Relaxed crystal structures

TlOsO3 (R-3), relaxed in vdW-DF-cx:
{"group": "R-3", "cell": {"a": 5.357, "c": 19.723}, "sites": [["Tl", "6c", 0, 0, 0.1262], ["Os", "6c", 0, 0, 0.3335], ["O", "18f", 0.0002, 0.3848, 0.9477]]}

CdTiO3 (R-3), relaxed in vdW-DF-cx:
{"group": "R-3", "cell": {"a": 5.246, "c": 14.799}, "sites": [["Cd", "6c", 0, 0, 0.364], ["Ti", "6c", 0, 0, 0.1495], ["O", "18f", 0.3216, 0.045, 0.2411]]}

MgSnO3 (R-3), relaxed in vdW-DF-cx:
{"group": "R-3", "cell": {"a": 5.291, "c": 14.129}, "sites": [["Mg", "6c", 0, 0, 0.357], ["Sn", "6c", 0, 0, 0.1471], ["O", "18f", 0.3024, 0.0052, 0.249]]}

MgSnO3 (R3c), relaxed in vdW-DF-cx:
{"group": "R3c", "cell": {"a": 5.268, "c": 14.055}, "sites": [["Mg", "6a", 0, 0, 0.287], ["Sn", "6a", 0, 0, -0.0029], ["O", "18b", 0.0354, 0.3651, 0.0609]]}

CuTaO3 (R-3c), relaxed in vdW-DF-cx:
{"group": "R-3c", "cell": {"a": 5.188, "c": 14.174}, "sites": [["Cu", "6a", 0, 0, 0.25], ["Ta", "6b", 0, 0, 0], ["O", "18e", 0.383, 0, 0.25]]}

AgRuO3 (R-3), relaxed in vdW-DF-cx:
{"group": "R-3", "cell": {"a": 5.273, "c": 15.457}, "sites": [["Ag", "6c", 0, 0, 0.134], ["Ru", "6c", 0, 0, 0.3375], ["O", "18f", 0.0069, 0.3856, 0.9319]]}

MgPtO3 (R-3), relaxed in vdW-DF-cx:
{"group": "R-3", "cell": {"a": 5.222, "c": 13.764}, "sites": [["Mg", "6c", 0, 0, 0.361], ["Pt", "6c", 0, 0, 0.1578], ["O", "18f", 0.3091, 0.0097, 0.248]]}

ScGaO3 (R-3), relaxed in vdW-DF-cx:
{"group": "R-3", "cell": {"a": 5.174, "c": 13.821}, "sites": [["Sc", "6c", 0, 0, 0.359], ["Ga", "6c", 0, 0, 0.1473], ["O", "18f", 0.3088, 0.0143, 0.2477]]}

MgHfO3 (R3c), relaxed in vdW-DF-cx:
{"group": "R3c", "cell": {"a": 5.276, "c": 14.198}, "sites": [["Mg", "6a", 0, 0, 0.289], ["Hf", "6a", 0, 0, 0.0002], ["O", "18b", 0.0356, 0.3618, 0.0637]]}

MgPtO3 (R3c), relaxed in vdW-DF-cx:
{"group": "R3c", "cell": {"a": 5.171, "c": 13.707}, "sites": [["Mg", "6a", 0, 0, 0.287], ["Pt", "6a", 0, 0, -0.0091], ["O", "18b", 0.0355, 0.3638, 0.0603]]}

ZnPtO3 (R3c), relaxed in vdW-DF-cx:
{"group": "R3c", "cell": {"a": 5.235, "c": 13.4}, "sites": [["Zn", "6a", 0, 0, 0.284], ["Pt", "6a", 0, 0, 0.0018], ["O", "18b", 0.0398, 0.3629, 0.071]]}

ZnPdO3 (R3c), relaxed in vdW-DF-cx:
{"group": "R3c", "cell": {"a": 5.187, "c": 13.444}, "sites": [["Zn", "6a", 0, 0, 0.284], ["Pd", "6a", 0, 0, -0.0006], ["O", "18b", 0.0408, 0.3626, 0.0682]]}

ZnPdO3 (R-3), relaxed in vdW-DF-cx:
{"group": "R-3", "cell": {"a": 5.17, "c": 13.737}, "sites": [["Zn", "6c", 0, 0, 0.3687], ["Pd", "6c", 0, 0, 0.1588], ["O", "18f", 0.3121, 0.0158, 0.2487]]}

ZnPtO3 (R-3), relaxed in vdW-DF-cx:
{"group": "R-3", "cell": {"a": 5.252, "c": 13.63}, "sites": [["Zn", "6c", 0, 0, 0.3725], ["Pt", "6c", 0, 0, 0.1588], ["O", "18f", 0.313, 0.0142, 0.2483]]}

ScRhO3 (R3c), relaxed in vdW-DF-cx:
{"group": "R3c", "cell": {"a": 5.184, "c": 14.188}, "sites": [["Sc", "6a", 0, 0, 0.287], ["Rh", "6a", 0, 0, -0.015], ["O", "18b", 0.0331, 0.3562, 0.0581]]}
